Relaxed point defects in BaGeO3 (P212121)

Each is one defect in a periodic cell, named by the atoms that it adds and removes. Nearby atoms may have rearranged, and its site needn't be the most stable one. Unless it was free, the lattice is the bulk crystal's, which may come from another functional.

Fe in place of one Ge atom (Ba16FeGe15O48, charge +1, atomic moments summing to 0.9 μB), loosely relaxed in r2SCAN:
80
Lattice="9.2501 -5.7348 0 -9.2501 -5.7348 0 0 0 -12.875" pbc="T T T"
O -1.309 -10.262 -12.222
O -5.929 -4.525 -12.211
O -1.3 -4.508 -12.212
O 3.321 -4.501 -12.206
Ge 1.522 -10.362 -11.905
Ge -3.097 -4.622 -11.897
Ge 1.526 -4.615 -11.896
Ge 6.144 -4.624 -11.896
O -3.389 -6.332 -11.756
O 1.232 -6.329 -11.775
O -8.027 -6.334 -11.744
O 5.835 -6.33 -11.738
Ba -1.029 -7.559 -11.111
Ba 3.59 -7.564 -11.072
Ba -5.646 -7.538 -11.11
Ba -1.045 -1.808 -11.109
O -3.416 -9.237 -10.603
O 1.202 -9.242 -10.613
O -3.422 -3.511 -10.598
O 1.2 -3.5 -10.603
O -5.797 -6.401 -8.706
O -1.139 -6.367 -8.73
O 3.335 -6.365 -8.685
O 8.017 -6.401 -8.708
Ba 1.021 -10.498 -8.289
Ba 1.024 -4.643 -8.272
Ba -3.6 -4.694 -8.238
Ba 5.66 -4.681 -8.242
O -1.179 -9.211 -7.56
O 3.326 -9.2 -7.553
O -1.237 -3.48 -7.499
O 3.406 -3.482 -7.499
Ge -6.14 -7.503 -7.409
Ge -1.428 -7.495 -7.444
Ge 3.061 -7.491 -7.396
Ge -1.554 -1.77 -7.406
O -3.22 -7.371 -7.093
O 5.893 -7.399 -7.101
O 1.314 -1.643 -7.107
O 1.226 -7.343 -7.049
O -5.589 -6.927 -5.772
O -0.914 -6.907 -5.763
O -1.021 -1.184 -5.766
O 3.569 -6.956 -5.74
Ge -3.793 -6.843 -5.46
Ge 0.779 -1.114 -5.452
Fe 0.809 -6.822 -5.428
Ge 5.374 -6.85 -5.449
O -8.154 -5.148 -5.256
O -3.504 -5.135 -5.291
O 5.684 -5.144 -5.302
O 1.099 -5.221 -5.236
Ba -1.316 -9.702 -4.674
Ba -5.846 -3.989 -4.667
Ba -1.337 -3.851 -4.587
Ba 3.425 -3.844 -4.589
O -3.481 -7.978 -4.18
O 1.08 -7.918 -4.241
O 1.104 -2.282 -4.202
O -3.542 -2.241 -4.168
O -5.727 -5.101 -2.282
O -1.089 -5.11 -2.278
O 3.51 -5.109 -2.272
O 8.139 -5.104 -2.299
Ba -3.333 -6.782 -1.786
Ba 5.896 -6.783 -1.778
Ba 1.277 -1.049 -1.811
Ba 1.286 -6.766 -1.719
O -1.073 -8.011 -1.168
O -1.089 -2.271 -1.178
O 3.54 -2.273 -1.189
O 3.528 -8.008 -1.142
Ge -0.793 -9.723 -1.004
Ge -5.411 -3.98 -0.99
Ge -0.786 -3.974 -0.994
Ge 3.836 -3.976 -0.991
O 1.005 -9.819 -0.686
O -3.613 -4.071 -0.676
O 1.012 -4.071 -0.677
O 5.631 -4.077 -0.677

One interstitial Cu atom (Ba16CuGe16O48), relaxed in r2SCAN with the lattice free:
81
Lattice="-9.3029 -5.7025 0.0213 -9.3479 5.7786 0.1089 0.0242 17.1225 -12.8103" pbc="T T T"
O -6.029 12.718 -12.152
O -10.737 12.666 -12.146
O -6.055 18.307 -12.138
O -10.696 18.358 -12.087
Ge -12.516 12.497 -11.837
Ge -7.801 12.575 -11.805
Ge -7.829 18.218 -11.753
Ge -12.47 18.281 -11.751
O -8.085 10.875 -11.686
O -3.435 16.501 -11.666
O -8.119 16.521 -11.616
O -12.786 16.595 -11.569
Ba -10.396 15.332 -10.968
Ba -5.696 15.338 -10.956
Ba -1.033 15.3 -11.013
Ba -15.045 15.364 -10.91
O -12.863 13.607 -10.565
O -3.421 13.61 -10.573
O -8.136 13.644 -10.503
O -17.428 13.625 -10.444
O -10.456 10.764 -8.625
O -5.779 10.754 -8.63
O -10.5 16.517 -8.578
O -15.213 10.823 -8.537
Ba -3.511 12.398 -8.264
Ba -8.239 6.726 -8.154
Ba -8.261 12.465 -8.164
Ba -12.961 12.511 -8.138
O -10.528 13.667 -7.594
O -5.807 13.689 -7.593
O -5.863 7.963 -7.492
Ge -1.446 9.572 -7.45
O -10.494 8.007 -7.441
Ge -15.489 9.655 -7.3
Ge -10.788 9.706 -7.311
Ge -6.112 9.665 -7.341
O -3.231 9.633 -7.092
O -7.877 9.829 -6.969
O -12.564 9.859 -6.981
O -17.255 9.681 -6.883
O -10.24 4.345 -5.77
O -5.57 4.306 -5.751
O -5.488 10.211 -5.729
O -10.217 10.299 -5.697
Ge -12.987 4.5 -5.427
Ge -8.478 4.496 -5.369
O -12.628 6.19 -5.304
Ge -13.148 10.313 -5.336
Ge -8.435 10.378 -5.342
O -8.174 6.198 -5.22
O -3.597 6.233 -5.225
O -17.401 6.366 -5.147
Ba -14.882 7.333 -4.871
Ba -10.618 1.695 -4.651
Ba -5.934 7.517 -4.585
Ba -10.495 7.554 -4.556
O -12.743 3.445 -4.09
O -12.767 9.193 -4.077
O -8.147 9.25 -4.067
O -8.412 3.468 -3.929
Cu -7.58 2.051 -3.032
O -6.15 0.964 -2.326
O -10.548 0.739 -2.197
O -5.89 6.478 -2.162
O -10.489 6.44 -2.143
Ba -12.746 -0.977 -1.776
Ba -8.097 -1.105 -1.712
Ba -12.63 4.642 -1.685
Ba -8.089 4.852 -1.621
O -10.517 -2.228 -1.12
Ge -0.891 1.787 -0.971
O -15.096 3.582 -1.042
Ge -10.173 1.813 -0.9
Ge -5.569 1.85 -0.921
Ge -14.833 1.881 -0.867
O -10.438 3.522 -0.945
O -5.77 3.566 -0.902
O -3.806 1.515 -0.726
O -8.41 -3.963 -0.604
O -8.405 1.644 -0.577
O -13.057 1.721 -0.561
